Relaxed structures from a DFT study of interstitial O in amorphous In-Ga-Zn oxide (In:Ga:Zn = 5:1:3)

They can include metastable forms and reference structures, such as a clean host or a free molecule. Learned potentials proposed many of the starting structures, and made any amorphous part.

A periodic cell (Ga8In40O97Zn24, charge -2), relaxed in HSE06:
169
Lattice="12.9606 0 0 0 12.9606 0 0 0 12.9606" pbc="T T T"
O 10.457 2.287 0.06
Zn 8.014 11.744 0.402
In 6.496 4.059 0.495
O 2.007 4.771 0.487
In 2.256 6.917 0.466
O 4.496 10.381 0.614
In 11.493 0.472 0.653
Zn 11.199 3.981 0.806
O 6.664 7.69 0.839
O 8.915 9.918 0.833
O 0.499 0.98 0.891
Ga 3.597 3.529 0.926
O 4.684 5.073 0.985
O 10.493 5.859 0.985
O 5.286 2.459 1.338
Zn 1.029 11.855 1.252
O 9.816 12.336 1.311
O 6.497 12.746 1.251
O 11.648 9.037 1.56
Zn 3.019 9.55 1.714
O 2.773 12.675 1.725
O 0.643 6.723 1.797
Ga 10.413 10.534 1.905
Zn 11.683 7.061 2.011
O 3.496 7.561 2.087
O 12.344 3.57 2.246
O 7.227 4.945 2.302
Zn 5.388 11.334 2.252
Zn 1.737 1.364 2.363
In 1.01 4.692 2.374
Zn 9.147 5.577 2.422
In 5.424 6.433 2.357
In 7.825 8.8 2.382
O 2.683 3.122 2.53
O 1.461 10.395 2.607
Zn 9.356 0.636 2.729
O 11.916 11.315 2.812
In 6.045 1.224 2.865
O 11.215 1.255 2.91
O 8 1.813 3.343
O 6.778 10.39 3.341
O 8.792 7.205 3.439
O 9.472 9.896 3.403
O 4.012 10.204 3.353
In 12.789 9.455 3.521
O 10.175 4.446 3.618
In 2.782 11.9 3.737
O 4.923 12.747 3.745
Ga 11.373 2.923 3.808
Zn 7.366 3.678 3.814
O 6.221 7.713 3.768
In 2.632 7.188 3.942
O 11.689 7.554 3.935
O 1.151 0.432 3.989
O 4.357 5.673 4.143
O 1.588 5.427 4.187
O 5.695 2.722 4.337
In 3.904 3.657 4.276
In 11.717 12.663 4.312
O 9.62 12.605 4.497
In 5.286 9.357 4.711
In 8.264 11.053 4.774
O 12.905 2.952 4.947
O 1.133 8.297 4.86
In 10.016 8.406 4.851
In 7.53 6.79 5.225
Zn 8.757 1.276 5.291
O 11.544 9.893 5.321
O 10.271 2.525 5.387
Ga 0.884 1.462 5.514
O 2.475 2.935 5.51
O 7.657 4.609 5.505
O 3.783 8.074 5.528
Zn 12.64 7.11 5.616
O 8.053 9.03 5.574
In 9.857 4.578 5.671
O 3.162 12.174 5.749
O 7.283 12.608 5.758
In 5.195 12.558 5.862
In 1.091 4.469 5.958
O 12.458 0.195 6.135
O 9.49 6.705 6.213
In 4.425 6.146 6.33
O 12.185 5.39 6.364
O 5.506 10.465 6.484
O 4.649 4.121 6.668
O 6.224 6.987 6.832
In 2.1 8.575 6.825
O 1.2 10.511 6.774
In 6.41 3.053 6.939
O 2.349 6.227 6.865
Ga 12.433 9.951 6.904
O 5.071 1.334 7.033
O 8.117 1.854 7.08
O 1.706 1.322 7.192
Zn 3.455 2.472 7.177
Zn 7.247 9.704 7.238
O 12.893 8.189 7.408
O 8.752 10.869 7.511
In 2.025 12.219 7.527
Zn 8.023 12.711 7.702
O 9.928 4.379 7.77
Zn 11.715 12.816 7.901
O 1.08 4.109 8.201
O 11.581 10.856 8.22
In 11.985 4.609 8.327
In 9.659 2.363 8.382
In 9.492 6.469 8.362
O 9.924 0.303 8.643
O 3.117 9.024 8.554
O 10.278 8.381 8.691
Ga 9.921 10.184 8.713
In 4.725 10.365 8.674
O 3.73 12.156 8.688
In 2.299 5.761 8.903
O 6.416 9.172 8.881
O 11.814 2.604 8.957
In 6.242 7.141 8.953
O 6.545 12.329 8.952
O 0.472 12.895 9.043
In 1.097 2.028 9.079
O 6.329 2.743 9.078
In 5.065 0.862 9.169
O 3.312 2.188 9.243
O 4.374 6.256 9.158
O 7.768 5.766 9.254
In 12.286 8.075 9.543
O 11.214 6.059 9.6
O 1.222 7.214 9.87
O 9.315 2.882 10.401
In 7.317 3.938 10.457
O 0.445 9.857 10.531
O 9.818 10.612 10.491
Zn 9.897 12.544 10.523
In 2.364 8.832 10.595
Zn 3.835 3.239 10.768
O 2.676 4.888 10.759
Zn 6.894 11.921 10.781
O 4.106 10.066 10.852
In 0.148 11.916 10.865
Ga 4.411 5.974 11.03
O 0.693 2.495 11.084
In 11.467 2.557 11.076
O 6.087 7.255 11.153
O 5.18 0.087 11.332
O 11.516 0.392 11.347
O 5.351 4.422 11.323
O 11.919 7.851 11.624
O 9.052 7.591 11.706
O 1.975 12.495 11.702
O 8.385 12.868 11.717
Zn 1.06 4.325 11.774
In 10.694 6.253 11.815
Zn 8.885 9.533 11.792
O 11.971 4.503 11.93
O 3.623 7.393 11.904
O 7.021 10.334 11.889
Zn 8.804 1.766 12.065
In 3.778 11.738 12.133
O 7.071 2.498 12.211
In 5.416 9.006 12.205
O 7.926 5.083 12.275
Ga 7.511 6.847 12.277
Zn 1.718 1.341 12.364
O 3.314 2.41 12.468
In 12.743 9.33 12.729
Zn 5.789 1.141 12.831
O 1.808 8.946 12.911
O 12.555 11.396 12.927
